Relaxed structures: Ag3Sn with Pd on 9 of 18 Ag sites and Bi on 1 of 6 Sn sites

The cell and atoms relaxed within their starting symmetry. The learned potential PET-MAD chose the sites of any additives.

The crystal (Ag9BiPd9Sn5), relaxed in r2SCAN:
24
Lattice="6.471 0.1406 -0.2325 3.1196 7.3791 0.3055 0.2588 2.2041 9.0159" pbc="T T T"
Bi 5.587 3.25 0.795
Ag 2.401 3.245 0.899
Pd 3.954 0.783 1.447
Ag 0.95 0.739 1.597
Ag 5.665 5.862 2.296
Sn 2.333 5.874 2.637
Pd 7.367 3.742 3.101
Pd 4.047 3.779 3.207
Ag 5.718 1.537 3.569
Sn 2.602 1.558 3.816
Pd 7.212 6.674 4.526
Pd 4.179 6.651 4.576
Sn 5.764 4.457 5.279
Ag 2.532 4.412 5.401
Pd 4.272 2.225 5.946
Pd 0.919 2.144 6.036
Sn 9.009 7.379 6.485
Ag 5.761 7.408 6.841
Pd 7.476 5.291 7.351
Pd 4.19 5.214 7.455
Sn 2.688 2.974 8.097
Ag 5.907 3.006 8.105
Ag 7.577 7.995 8.929
Ag 4.103 7.932 9.079
